Relaxed structures: amorphous SiO2/HfO2 with an oxide layer of 75% Li and 25% Be

Each slab has the added oxide between SiO2 below and HfO2 above. Learned potentials melted, quenched and relaxed it. DFT then relaxed only its middle, for up to 12 steps.

A slab (Be2Hf24Li6O101Si24), relaxed in r2SCAN:
157
Lattice="10.5 0 0 0 10.5 0 0 0 28" pbc="T T F"
O 8.038 7.598 5.47
O 9.515 9.741 5.492
O 1.297 8.131 5.555
O 1.598 0.231 5.72
O 1.614 5.299 5.673
O 8.597 4.931 5.855
O 6.602 9.758 5.949
O 2.584 2.646 5.969
Si 8.099 9.102 6.1
Si 0.568 9.525 6.053
O 4.185 0.449 6.43
Si 8.619 6.443 6.434
Si 1.216 6.733 6.396
O 0.085 3.268 6.467
Si 1.607 3.85 6.477
Si 2.69 1.112 6.552
O 10.165 6.702 6.835
Si 9.147 3.828 6.931
O 7.977 2.748 7.097
Si 5.559 10.349 7.088
O 2.138 6.81 7.731
O 8.351 9.051 7.711
O 0.426 9.484 7.679
O 6.371 1.012 7.836
O 7.773 6.522 7.806
O 2.039 4.202 7.996
O 2.243 1.185 8.122
O 9.152 0.88 8.297
Si 7.746 1.691 8.292
O 5.19 9.317 8.32
O 9.245 4.48 8.439
Si 9.56 9.828 8.467
Si 2.451 5.575 8.744
Li 3.553 8.854 8.801
Si 8.066 5.465 8.987
O 4.051 5.562 8.989
O 6.657 4.666 9.066
Li 6.136 8.442 9.623
Si 2.191 0.98 9.693
O 7.572 2.25 9.78
O 9.434 9.104 9.925
Si 5.303 5.066 9.951
O 0.652 0.78 10.143
O 1.561 5.438 10.078
O 3.021 10.147 10.148
O 8.617 6.495 10.209
O 2.784 2.315 10.364
Li 0.637 3.602 10.44
O 4.902 3.702 10.703
O 5.552 6.357 10.852
Si 9.367 7.798 10.922
O 5.026 8.805 11.136
Si 8.271 2.507 11.21
O 9.357 3.695 11.25
O 0.459 7.506 11.185
Si 4.031 2.559 11.414
Be 4.493 7.34 11.371
O 4.75 1.084 11.511
Si 1.553 6.312 11.48
Si 4.116 10.079 11.472
O 2.955 7.083 11.57
Si 0.136 0.96 11.725
O 9.018 1.108 11.667
Li 1.728 8.86 11.804
O 0.782 2.366 12.147
O 7.109 2.861 12.272
O 8.768 8.292 12.345
O 0.968 5.354 12.595
O 0.732 10.278 12.619
O 3.188 9.718 12.703
O 3.462 3.089 12.806
Hf 10.361 3.802 13.224
Be 2.102 0.058 13.369
Si 7.127 3.764 13.628
O 6.02 4.927 13.677
O 8.559 4.509 13.842
O 7.378 10.137 13.759
Si 8.302 8.806 13.851
O 2.507 1.093 14.322
Si 2.825 2.645 14.261
O 7.61 7.526 14.535
O 9.615 2.262 14.621
O 1.393 3.412 14.562
O 6.801 2.645 14.791
Hf 7.992 1.052 15.035
O 9.413 9.453 14.957
Hf 6.344 6.148 15.17
O 4.461 6.771 15.262
O 3.944 3.02 15.353
Hf 0.155 2.764 16.375
O 6.578 0.822 16.56
O 6.472 4.645 16.567
O 1.13 0.925 16.719
Hf 5.267 2.695 16.739
Si 4.409 7.412 16.741
Hf 10.349 9.747 16.737
O 9.113 1.06 16.832
O 1.201 4.443 16.805
O 0.774 7.996 16.812
O 6.024 7.7 16.9
O 3.633 8.79 17.121
Li 10.494 6.044 17.204
Li 5.138 10.056 17.227
O 9.219 3.62 17.438
O 4.168 1.104 17.554
O 8.663 6.377 17.632
O 3.552 6.426 17.752
O 4.158 3.686 18.01
O 8.895 9.388 18.057
Hf 7.696 4.611 18.185
Hf 7.66 0.76 18.268
Hf 2.406 1.028 18.294
Hf 2.474 4.592 18.264
Hf 7.494 7.825 18.326
Hf 2.109 7.914 18.255
O 6.75 2.636 18.604
O 1.353 9.778 18.748
O 1.449 2.717 18.756
O 6.44 9.724 18.797
O 1.201 6.212 18.851
O 6.484 6.175 18.932
O 2.456 0.96 20.434
O 7.707 0.96 20.438
O 2.454 4.46 20.436
O 7.706 4.46 20.44
O 2.456 7.96 20.433
O 7.708 7.959 20.438
O 5.178 0.96 20.63
O 10.428 0.96 20.626
O 5.176 4.458 20.63
O 10.426 4.461 20.631
O 5.18 7.959 20.629
O 10.427 7.961 20.63
Hf 1.042 2.711 20.917
Hf 6.294 2.71 20.922
Hf 1.042 6.211 20.917
Hf 6.293 6.208 20.921
Hf 1.044 9.71 20.915
Hf 6.294 9.71 20.92
Hf 3.706 0.958 22.02
Hf 8.959 0.958 22.021
Hf 3.705 4.457 22.021
Hf 8.956 4.459 22.024
Hf 3.707 7.959 22.017
Hf 8.957 7.96 22.023
O 2.411 2.712 22.392
O 4.853 2.709 22.447
O 7.663 2.712 22.397
O 10.104 2.708 22.444
O 2.41 6.214 22.391
O 4.851 6.208 22.442
O 7.661 6.211 22.396
O 10.104 6.21 22.445
O 2.412 9.713 22.39
O 4.853 9.708 22.443
O 7.662 9.712 22.395
O 10.105 9.71 22.443

A slab (Be2Hf24Li6O101Si24), relaxed in r2SCAN:
157
Lattice="10.5 0 0 0 10.5 0 0 0 28" pbc="T T F"
O 6.117 7.909 5.441
O 3.55 8.438 5.38
O 8.722 7.001 5.612
O 0.806 8.001 5.574
O 2.307 5.9 5.821
O 5.354 0.035 6.039
Si 2.321 7.546 6.002
O 6.654 5.325 6.082
Si 4.986 8.916 6.066
Si 7.18 6.887 6.172
O 6.625 2.439 6.444
Si 10.06 7.42 6.478
O 7.717 10.283 6.908
Si 6.469 0.862 6.964
O 0.992 3.598 7.015
Si 6.401 3.985 7.025
Si 1.484 5.181 7.069
O 0.138 6.085 7.239
O 9.618 8.591 7.53
O 4.889 4.062 7.594
O 2.421 7.739 7.617
O 7.299 7.582 7.658
O 4.834 8.659 7.673
Si 8.091 9.01 7.895
O 7.447 4.266 8.224
Si 1.266 2.675 8.35
O 2.571 5.163 8.295
O 0.709 1.144 8.462
O 2.889 2.609 8.541
Si 3.432 8.661 8.467
O 2.777 10.134 8.459
O 6.251 1.048 8.588
Si 3.678 4.028 8.661
Li 0.309 8.131 9.062
Si 1.697 0.269 9.448
O 7.628 9.466 9.383
O 0.554 3.385 9.631
Si 7.437 4.85 9.74
Si 6.723 0.259 9.937
O 8.831 5.635 9.94
O 6.13 5.821 9.936
O 3.671 8.32 10
O 0.713 9.652 10.097
O 4.343 4.01 10.159
O 2.627 0.901 10.56
O 7.81 1.12 10.741
O 0.025 7.501 10.715
O 7.245 3.675 10.839
O 5.402 0.051 10.862
Si 4.954 5.315 10.958
O 3.525 6.091 11.082
Be 3.997 0.688 11.221
Si 9.771 6.159 11.169
Si 0.365 3.437 11.258
Si 3.379 7.65 11.441
O 0.324 5.015 11.596
Si 7.906 2.435 11.691
Si 0.667 9.005 11.655
O 9.494 2.752 11.787
O 1.578 2.733 12.024
O 2.027 8.187 12.058
O 5.645 5.508 12.441
O 8.81 6.462 12.435
O 1.065 0.012 12.456
O 4.551 7.902 12.55
Li 5.715 9.567 12.571
O 3.64 1.073 12.693
Si 2.015 1.313 12.72
O 9.941 8.828 12.727
O 7.286 8.628 12.991
O 7.127 2.189 13.07
Si 8.695 7.882 13.192
Li 5.193 1.864 13.411
Si 5.024 6.628 13.518
Li 10.376 10.261 13.997
O 3.829 5.719 14.134
Be 7.262 1.201 14.334
O 1.543 1.675 14.292
O 5.952 0.116 14.377
O 8.545 0.248 14.486
O 5.731 7.308 14.814
O 8.779 7.767 14.807
O 4.471 2.38 15.084
Hf 7.068 8.995 15.083
O 3.506 9.386 15.121
Hf 4.107 4.298 15.498
Hf 4.435 0.406 15.849
Si 1.6 2.243 15.785
O 7.232 1.796 15.896
Li 10.371 7.978 15.892
O 2.219 3.738 15.995
O 0.248 10.053 15.96
Hf 9.072 0.824 16.341
Hf 3.711 7.885 16.486
O 0.179 2.214 16.594
O 2.558 1.262 16.694
O 5.815 4.313 16.705
O 1.788 7.857 16.673
O 5.642 9.263 16.678
O 8.154 9.522 16.762
O 3.753 5.79 16.854
Hf 6.607 2.645 17.608
Li 2.12 4.856 17.638
Hf 1.247 9.611 17.593
O 3.447 9.565 17.809
O 4.925 1.413 17.854
O 8.585 2.509 17.92
O 10.394 8.274 18.348
O 9.837 0.291 18.357
Hf 5.157 5.385 18.432
O 4.627 7.382 18.484
Hf 3.135 2.134 18.573
Hf 8.621 9.063 18.645
O 3.89 3.936 18.658
Hf 5.363 9.251 18.69
Hf 10.279 2.184 18.843
O 1.389 3.462 18.881
O 7.046 7.816 19.015
O 6.958 0.108 19.066
O 1.661 0.728 19.094
O 6.643 4.08 19.086
O 3.169 2.204 20.699
O 8.418 2.202 20.698
O 3.17 5.693 20.698
O 8.419 5.699 20.697
O 3.172 9.194 20.693
O 8.425 9.196 20.697
O 0.639 2.197 20.888
O 5.89 2.199 20.892
O 0.64 5.696 20.889
O 5.891 5.697 20.894
O 0.645 9.197 20.896
O 5.896 9.195 20.886
Hf 1.756 0.448 21.178
Hf 7.008 0.449 21.174
Hf 1.76 3.948 21.18
Hf 7.008 3.948 21.18
Hf 1.759 7.446 21.176
Hf 7.011 7.446 21.18
Hf 4.421 2.197 22.285
Hf 9.671 2.197 22.283
Hf 4.422 5.695 22.286
Hf 9.673 5.696 22.283
Hf 4.424 9.194 22.278
Hf 9.672 9.196 22.285
O 3.125 0.449 22.649
O 3.129 7.447 22.648
O 0.316 0.448 22.707
O 5.566 0.444 22.699
O 8.373 0.451 22.65
O 0.32 3.944 22.706
O 5.57 3.944 22.71
O 3.126 3.954 22.659
O 8.377 3.954 22.656
O 0.321 7.444 22.706
O 5.571 7.448 22.706
O 8.379 7.449 22.655

A slab (Be2Hf24Li6O101Si24), relaxed in r2SCAN:
157
Lattice="10.5 0 0 0 10.5 0 0 0 27" pbc="T T F"
O 10.174 3.996 5.237
O 0.719 6.55 5.305
O 10.313 9.225 5.397
O 7.575 3.194 5.539
O 9.475 1.37 5.628
O 2.319 4.42 5.615
O 6.128 1.006 5.715
Si 9.132 2.937 5.945
O 4.923 3.544 5.889
Si 0.816 5 5.869
Si 0.765 8.012 6.008
O 2.261 8.677 6.068
Si 6.217 2.586 6.216
O 4.152 6.164 6.157
Si 10.264 0.127 6.282
O 5.412 8.695 6.291
Si 3.755 4.588 6.388
O 3.888 0.28 6.468
O 1.303 0.606 6.498
Si 5.433 10.312 6.609
Si 2.505 10.096 6.87
Si 4.936 7.294 7.034
O 9.269 3.171 7.549
O 0.504 5.069 7.467
O 6.242 6.45 7.481
O 0.287 7.834 7.553
O 9.679 10.195 7.745
O 6.409 2.52 7.841
O 8.171 8.088 7.902
O 3.454 4.271 7.952
O 6.099 10.469 8.092
Si 9.75 4.507 8.334
O 4.032 7.667 8.338
Si 9.619 8.668 8.302
O 8.523 5.543 8.461
Si 7.463 6.754 8.474
O 2.544 9.824 8.463
Si 6.594 1.3 8.902
Si 3.115 8.58 9.311
O 8.047 0.922 9.429
Si 3.461 4.685 9.545
O 10.104 3.88 9.8
O 1.806 7.77 9.792
O 9.494 9.084 9.921
O 4.564 5.812 9.994
O 7.015 6.814 10.041
O 2.073 5.25 10.148
O 5.696 1.537 10.196
O 3.869 3.348 10.355
O 6.412 4.165 10.444
Si 9.01 0.141 10.485
O 10.252 1.184 10.578
Si 5.998 5.722 10.75
O 3.926 8.978 10.652
Si 5.357 2.978 10.85
Si 1.707 6.623 10.935
Si 10.179 2.778 11.029
Li 9.033 7.561 11.228
O 0.289 6.697 11.658
O 1.062 3.061 11.835
O 8.164 10.386 11.85
O 8.922 2.899 12.037
O 2.802 7.072 12.098
Si 3.337 8.649 12.159
Li 6.449 0.879 12.255
O 5.979 6.039 12.305
O 5.54 2.642 12.381
O 2.223 9.709 12.587
Be 0.146 7.607 12.959
O 9.222 8.127 12.994
O 4.548 8.665 13.228
Be 2.521 0.453 13.421
Si 1.458 3.012 13.413
O 2.927 3.658 13.622
O 4.037 0.736 13.812
O 7.92 4.957 13.817
Hf 8.333 9.654 13.837
O 1.444 1.448 13.944
Si 6.567 5.915 13.859
Hf 8.582 3.054 14.007
Li 2.216 6.246 14.048
Hf 4.809 3.142 14.178
O 0.33 3.854 14.246
O 6.43 10.246 14.16
O 9.28 0.899 14.263
Li 8.857 6.586 14.317
O 0.908 7.624 14.252
Si 4.845 9.876 14.28
O 7.069 7.3 14.454
O 5.391 5.04 14.635
O 6.817 2.511 14.682
O 9.315 9.32 15.749
O 4.412 9.524 15.781
Hf 0.168 0.897 15.851
Li 5.992 1.199 15.94
O 1.92 5.847 15.881
O 9.402 2.819 15.958
O 4.527 2.647 16.053
O 9.703 6.123 16.051
Hf 0.489 7.879 16.169
O 1.465 9.896 16.265
Hf 0.511 4.346 16.393
O 1.456 2.376 16.484
Li 5.619 4.337 16.532
O 7.226 0.839 17.289
O 7.263 4.402 17.272
O 7.22 7.843 17.401
Hf 3.256 9.435 17.407
Hf 8.201 2.624 17.538
Hf 3.182 2.722 17.517
Hf 8.282 6.166 17.519
Hf 8.23 9.52 17.526
Hf 3.082 6.088 17.559
O 1.908 7.797 17.577
O 9.759 0.84 17.786
O 1.885 4.403 17.891
O 4.396 4.467 17.934
O 3.899 0.828 17.967
O 9.695 4.339 18.005
O 4.345 7.768 17.966
O 9.707 7.92 17.97
O 3.231 2.614 19.602
O 8.482 2.616 19.606
O 3.223 6.1 19.605
O 8.473 6.1 19.606
O 3.23 9.604 19.604
O 8.482 9.603 19.605
O 0.506 2.606 19.796
O 5.757 2.609 19.799
O 0.499 6.102 19.801
O 5.749 6.108 19.805
O 0.506 9.6 19.793
O 5.752 9.605 19.8
Hf 4.641 0.858 20.088
Hf 9.892 0.852 20.086
Hf 4.636 4.356 20.091
Hf 9.883 4.352 20.092
Hf 4.636 7.855 20.092
Hf 9.887 7.851 20.089
Hf 1.973 2.605 21.184
Hf 7.224 2.608 21.189
Hf 1.968 6.1 21.188
Hf 7.219 6.105 21.192
Hf 1.972 9.601 21.184
Hf 7.222 9.605 21.186
O 0.825 0.851 21.611
O 3.264 0.857 21.553
O 6.075 0.856 21.614
O 8.515 0.857 21.553
O 0.818 4.352 21.618
O 3.26 4.354 21.562
O 6.069 4.356 21.62
O 8.509 4.356 21.567
O 0.821 7.853 21.617
O 3.26 7.853 21.559
O 6.071 7.86 21.622
O 8.512 7.853 21.557

A slab (Be2Hf24Li6O101Si24), relaxed in r2SCAN:
157
Lattice="10.5 0 0 0 10.5 0 0 0 28" pbc="T T F"
O 3.506 0.895 5.455
O 6.03 0.002 5.582
O 0.724 1.404 5.605
O 8.492 1.073 5.683
O 3.828 8.836 5.894
Si 4.524 10.298 6.118
Si 2.151 1.126 6.338
Si 7.138 0.727 6.528
Si 9.848 1.529 6.462
O 7.426 4.479 6.511
O 1.508 7.546 6.455
O 4.62 3.964 6.567
O 1.972 4.996 6.664
O 9.909 5.659 6.745
O 9.697 3.078 6.869
Si 2.565 8.672 6.938
O 6.497 2.115 7.098
Si 0.924 6.165 7.129
O 1.912 10.171 7.059
O 2.488 2.455 7.234
Si 6.124 3.7 7.17
Si 3.104 3.962 7.234
Si 8.919 4.444 7.217
O 5.373 6.98 7.65
O 7.571 10.186 7.711
O 4.598 0.019 7.756
O 9.974 0.565 7.775
Li 3.804 6.37 8.327
O 3.237 8.404 8.412
Si 8.942 10.105 8.593
O 6.092 4.233 8.713
O 3.309 4.565 8.699
O 0.801 6.593 8.698
O 8.658 4.427 8.835
O 9.435 8.549 8.828
Si 4.135 9.627 9.041
Si 5.781 7.311 9.111
Si 7.282 4.962 9.57
O 7.176 6.586 9.558
O 5.485 8.868 9.623
Si 10.209 7.395 9.7
O 1.141 3.489 10.029
Si 2.662 3.889 10.089
O 4.715 6.503 10.127
O 3.529 0.02 10.24
O 8.814 0.013 10.168
Li 10.188 4.617 10.188
O 3.682 2.643 10.347
O 9.653 6.308 10.656
O 0.238 8.631 10.933
O 7.385 4.371 11.036
O 2.57 7.651 11.03
Si 3.532 1.319 11.243
O 2.95 5.004 11.244
Si 3.622 6.454 11.28
Si 9.521 9.806 11.453
Li 0.573 2.496 11.612
O 2.178 1.421 12.105
Si 1.438 8.09 12.111
O 10.316 0.42 12.247
O 4.758 1.279 12.306
O 8.497 8.83 12.271
Be 1.309 0.252 12.593
Si 7.296 4.171 12.631
O 7.03 2.571 12.802
O 4.255 6.766 12.763
O 0.987 6.825 12.946
O 1.841 9.381 12.926
O 0.64 3.775 13.011
Li 5.383 8.451 12.999
O 6.026 4.976 13.179
Si 5.843 1.69 13.422
Li 2.23 3.073 13.425
O 8.578 4.694 13.392
Hf 10.415 5.321 13.742
Si 4.684 5.558 13.826
Si 8.289 8.38 13.833
O 6.403 0.228 13.892
O 3.606 4.4 13.979
O 6.746 8.057 14.233
O 9.24 7.225 14.425
O 8.763 9.741 14.646
O 5.317 2.437 14.786
Be 3.912 3.252 14.969
Si 7.482 0.103 15.102
O 2.708 2.238 15.061
O 4.939 6.289 15.234
O 7.804 1.606 15.581
O 0.15 5.441 15.857
Hf 5.871 7.676 16.239
Hf 9.672 7.078 16.439
O 6.866 9.731 16.356
O 4.156 3.715 16.606
O 4.14 8.642 16.606
O 7.597 3.932 16.727
O 0.625 8.371 16.675
Hf 2.545 2.206 16.947
Hf 5.972 2.546 16.857
O 0.553 2.958 16.858
O 7.684 6.973 16.868
Li 2.427 7.624 16.946
Hf 9.098 2.355 17.074
O 4.495 1.22 17.416
O 2.069 0.412 17.594
O 9.598 0.497 17.557
O 2.291 5.894 17.776
O 5.584 6.24 17.909
O 7.278 1.493 18.039
Hf 0.646 4.694 18.011
Hf 0.579 9.672 18.143
Hf 3.977 9.882 18.114
Hf 4.028 4.991 18.192
Hf 7.491 5.284 18.176
O 9.536 5.949 18.173
Hf 7.675 10.067 18.246
O 5.812 3.729 18.625
O 2.396 3.497 18.656
O 9.325 3.493 18.7
O 2.369 8.72 18.73
O 9.236 8.769 18.669
O 5.876 9.088 18.654
O 0.589 4.779 20.302
O 4.074 4.78 20.302
O 7.579 4.779 20.298
O 0.588 10.03 20.306
O 4.083 10.028 20.31
O 7.587 10.029 20.311
O 0.589 2.252 20.505
O 4.086 2.252 20.503
O 7.59 2.253 20.5
O 0.583 7.504 20.497
O 4.082 7.503 20.503
O 7.584 7.503 20.494
Hf 2.337 3.37 20.79
Hf 5.836 3.369 20.784
Hf 9.34 3.367 20.787
Hf 2.332 8.62 20.791
Hf 5.834 8.62 20.794
Hf 9.335 8.62 20.79
Hf 0.589 0.781 21.894
Hf 4.088 0.783 21.893
Hf 7.589 0.786 21.893
Hf 0.582 6.034 21.887
Hf 4.08 6.031 21.887
Hf 7.581 6.033 21.883
O 2.339 1.932 22.321
O 5.84 1.932 22.313
O 9.338 1.933 22.32
O 2.333 4.74 22.264
O 5.83 4.74 22.253
O 9.333 4.742 22.254
O 2.329 7.183 22.317
O 5.834 7.18 22.315
O 9.33 7.182 22.314
O 2.335 9.989 22.265
O 5.837 9.99 22.267
O 9.342 9.99 22.264

A slab (Be2Hf24Li6O101Si24), relaxed in r2SCAN:
157
Lattice="10.5 0 0 0 10.5 0 0 0 27" pbc="T T F"
O 3.889 1.062 5.135
O 4.682 3.587 5.051
O 5.248 6.187 5.128
O 7.399 4.626 5.163
O 4.439 8.883 5.225
O 2.062 2.992 5.488
Si 5.783 4.693 5.546
O 0.279 1.008 5.567
O 9.86 3.636 5.739
Si 3.622 2.554 5.774
O 8.658 9.953 5.824
O 9.553 6.292 5.897
Si 5.192 7.603 5.923
Si 4.602 10.347 5.932
O 6.201 0.14 6.1
Si 0.587 2.57 6.059
Si 8.778 4.847 6.063
O 6.732 8.081 6.2
O 0.325 8.695 6.334
Si 10.162 10.208 6.365
Si 7.301 9.563 6.602
Si 10.303 7.266 6.988
O 5.727 4.439 7.139
O 4.367 7.405 7.293
O 3.867 2.398 7.394
O 4.069 10.345 7.477
O 8.222 4.952 7.61
O 1.017 6.368 7.604
O 0.714 2.523 7.675
O 10.142 0.188 7.919
O 9.318 7.638 8.233
O 7.586 9.566 8.205
Si 6.739 4.906 8.296
Si 4.22 1.172 8.419
Si 10.347 1.604 8.686
Si 4.479 6.776 8.767
O 3.29 5.701 8.915
O 5.971 6.162 8.933
O 8.772 2.028 8.985
Si 1.693 5.945 8.991
O 1.026 4.541 9.344
Si 8.458 8.636 9.27
O 5.479 1.318 9.471
O 6.906 3.864 9.522
O 3.184 0.849 9.676
O 4.389 7.924 9.903
O 0.569 2.008 10.104
Si 8.086 2.951 10.134
O 1.409 7.082 10.097
O 9.202 9.785 10.234
O 7.824 7.612 10.309
Si 0.41 3.583 10.459
O 9.323 3.961 10.56
Si 4.446 0.918 10.738
Li 8.879 6.126 10.826
Si 4.362 8.452 11.433
O 7.522 2.291 11.516
O 4.925 10.023 11.48
Si 1.53 7.718 11.585
O 1.211 4.018 11.803
O 2.804 8.67 11.812
Si 9.583 9.661 11.823
O 4.159 2.024 11.857
O 0.184 8.473 11.864
Li 7.088 7.946 11.954
O 5.155 7.463 12.449
O 9.7 5.785 12.469
O 10.216 0.414 12.57
O 1.77 6.48 12.613
O 8.322 9.147 12.73
Si 0.656 5.297 12.77
Si 7.45 2.812 13.076
O 6.674 4.267 13.147
Hf 2.987 2.988 13.203
Li 5.195 0.878 13.586
O 8.938 3.22 13.574
O 3.823 4.767 13.558
Be 0.314 0.968 13.812
O 1.242 2.193 13.809
Li 8.469 5.299 13.782
Hf 5.576 5.775 13.797
O 6.852 1.691 14.077
O 7.311 6.867 14.119
O 1.033 4.654 14.194
O 3.908 1.897 14.475
Li 2.516 5.831 14.514
Hf 8.594 8.339 14.559
O 10.468 7.84 14.668
Hf 10.258 3.25 14.996
O 10.226 1.11 15.325
O 9.502 5.036 15.838
O 5.449 5.56 15.78
O 8.191 9.922 15.785
O 5.322 0.003 16.007
Hf 7.119 1.202 16.163
O 1.909 5.92 16.262
Hf 3.862 1.469 16.439
Hf 0.181 6.918 16.41
O 2.011 0.722 16.466
O 8.466 2.72 16.481
O 8.711 7.486 16.55
Li 6.971 6.733 16.706
Si 0.528 1.19 16.783
O 5.742 2.557 16.862
O 3.382 3.376 16.909
O 0.571 2.903 17.009
Hf 5.211 4.427 17.424
Hf 8.869 4.285 17.607
Hf 1.973 4.553 17.642
O 0.468 8.36 17.736
Hf 8.562 9.192 17.704
Hf 5.022 9.325 17.729
O 6.744 8.275 17.806
O 3.316 8.429 17.766
O 10.266 0.462 17.993
O 7.129 5.191 17.963
O 7.248 0.349 18.058
O 0.056 5.446 18.14
O 3.956 0.521 18.22
O 3.674 5.498 18.208
Be 1.901 8.751 18.289
O 1.859 4.332 19.764
O 5.358 4.332 19.764
O 8.853 4.334 19.767
O 1.868 9.582 19.761
O 5.37 9.582 19.765
O 8.864 9.584 19.761
O 1.861 1.611 19.954
O 5.362 1.61 19.961
O 8.861 1.614 19.958
O 1.862 6.861 19.959
O 5.364 6.861 19.961
O 8.863 6.862 19.959
Hf 0.111 0.499 20.24
Hf 3.611 0.497 20.244
Hf 7.112 0.497 20.247
Hf 0.111 5.748 20.247
Hf 3.612 5.748 20.245
Hf 7.111 5.747 20.249
Hf 1.859 3.083 21.348
Hf 5.358 3.085 21.35
Hf 1.865 8.335 21.346
Hf 8.865 8.335 21.348
Hf 8.858 3.084 21.351
Hf 5.367 8.335 21.351
O 0.104 4.379 21.721
O 3.607 4.382 21.722
O 7.102 4.379 21.725
O 0.115 9.631 21.713
O 3.616 9.633 21.722
O 7.118 9.631 21.724
O 0.111 1.936 21.771
O 3.606 1.94 21.77
O 7.11 1.937 21.775
O 0.116 7.189 21.775
O 3.614 7.191 21.77
O 7.116 7.187 21.776

A slab (Be2Hf24Li6O101Si24), relaxed in r2SCAN:
157
Lattice="10.5 0 0 0 10.5 0 0 0 28" pbc="T T F"
O 6.337 0.711 5.543
O 6.951 3.549 5.473
O 4.456 2.57 5.844
O 8.089 6.135 5.799
O 9.718 8.455 5.856
Si 6.037 2.273 5.984
O 7.079 8.586 6.025
O 1.895 8.942 6.007
O 0.237 0.528 6.15
Si 7.242 4.876 6.445
Si 8.378 7.651 6.391
Si 0.393 9.435 6.449
O 2.039 2.406 6.48
O 3.613 6.975 6.534
O 4.548 9.423 6.514
Si 6.135 9.835 6.464
O 5.799 5.492 6.839
Si 3.227 8.515 6.862
O 9.952 2.892 6.971
Si 0.662 1.818 7.056
Si 3.451 2.865 7.099
O 3.433 4.455 7.381
Si 4.321 5.8 7.405
O 6.229 2.314 7.582
O 8.01 4.345 7.79
O 8.595 7.397 7.978
O 6.647 10.227 7.962
O 0.296 9.447 8.062
Si 8.977 3.139 8.254
O 2.76 8.645 8.436
O 3.767 2.085 8.517
Si 6.831 1.205 8.583
O 0.946 1.65 8.667
O 8.358 1.677 8.685
O 4.397 6.359 8.901
Si 1.286 8.733 9.124
O 0.512 7.299 9.3
Si 9.393 7.159 9.398
O 9.848 3.488 9.544
O 5.966 1.28 9.934
Si 4.625 2.208 9.852
Si 0.611 2.595 9.949
O 5.104 3.747 9.93
O 8.98 5.771 9.968
O 1.679 3.701 10.441
Si 4.264 6.661 10.509
O 1.332 9.502 10.495
O 8.996 8.231 10.669
Li 10.079 9.997 10.727
O 4.243 8.133 11.069
O 0.223 1.629 11.172
O 3.847 1.79 11.209
O 7.492 4.002 11.193
Si 5.946 4.377 11.16
Be 8.379 5.252 11.203
O 3.01 5.794 11.164
O 5.607 5.939 11.189
Li 2.853 9.382 11.541
Si 2.005 4.674 11.693
Si 8.931 7.669 12.234
O 8.287 6.199 12.434
O 5.411 3.526 12.485
Li 5.558 8.262 12.458
Si 4.074 2.614 12.589
Li 7.33 2.716 12.591
O 0.818 5.249 12.626
O 9.768 10.422 12.643
Si 0.399 1.095 12.691
O 2.789 3.632 12.738
O 10.382 7.645 12.975
O 7.945 8.75 13.015
O 1.871 0.635 13.095
O 7.507 0.94 13.555
Si 8.498 10.134 13.63
O 4.082 1.745 13.925
O 0.078 2.18 13.875
Si 0.428 6.345 13.851
O 5.102 9.144 14.083
O 7.828 3.655 14.184
O 6.315 6.805 14.195
Li 5.451 0.409 14.301
Li 3.296 5.547 14.382
Hf 2.115 2.103 14.6
Hf 7.739 5.546 14.74
O 1.726 6.614 14.737
O 9.69 5.887 14.801
Si 5.421 7.895 15.036
Hf 8.365 2.04 15.15
O 8.964 10.221 15.177
O 2.808 3.81 15.313
O 4.094 7.025 15.43
O 2.197 1.35 16.407
O 6.991 1.679 16.427
O 9.891 1.708 16.448
O 6.222 8.402 16.371
Be 9.534 0.169 16.529
O 7.002 5.17 16.523
Hf 2.563 6.921 16.735
O 1.389 8.68 16.781
O 1.364 5.187 17.023
Hf 2.945 3.778 17.277
Hf 2.821 10.129 17.367
O 4.726 3.089 17.729
O 3.916 5.504 17.651
O 4.636 0.228 17.794
O 3.765 8.342 17.771
O 9.724 10.289 17.981
O 9.482 6.963 18.07
Hf 6.084 1.639 18.212
Hf 5.898 5.031 18.153
Hf 5.731 8.731 18.241
Hf 0.122 1.84 18.369
O 9.649 3.502 18.442
Hf 10.496 5.314 18.42
Hf 0.127 8.512 18.401
O 1.718 3.099 18.748
O 1.498 6.941 18.835
O 6.494 6.892 18.803
O 6.911 10.324 18.843
O 6.921 3.408 18.883
O 1.651 10.452 18.855
O 0.385 1.632 20.462
O 5.634 1.633 20.468
O 0.385 5.133 20.463
O 5.634 5.132 20.469
O 0.386 8.632 20.464
O 5.635 8.631 20.468
O 2.912 1.627 20.664
O 8.16 1.627 20.664
O 2.912 5.128 20.662
O 8.161 5.128 20.663
O 2.914 8.628 20.66
O 8.163 8.627 20.664
Hf 1.8 3.377 20.947
Hf 1.8 6.877 20.946
Hf 1.8 10.377 20.947
Hf 7.049 3.378 20.952
Hf 7.049 6.877 20.952
Hf 7.05 10.376 20.953
Hf 9.637 1.627 22.048
Hf 9.636 5.127 22.049
Hf 4.385 1.626 22.053
Hf 4.384 5.127 22.052
Hf 4.385 8.626 22.051
Hf 9.637 8.626 22.05
O 0.432 3.379 22.419
O 5.681 3.379 22.426
O 0.433 6.88 22.421
O 5.681 6.88 22.426
O 0.432 10.381 22.42
O 5.681 10.379 22.425
O 3.24 3.378 22.474
O 8.492 3.378 22.474
O 3.239 6.877 22.474
O 8.492 6.876 22.477
O 3.24 10.377 22.475
O 8.492 10.377 22.476
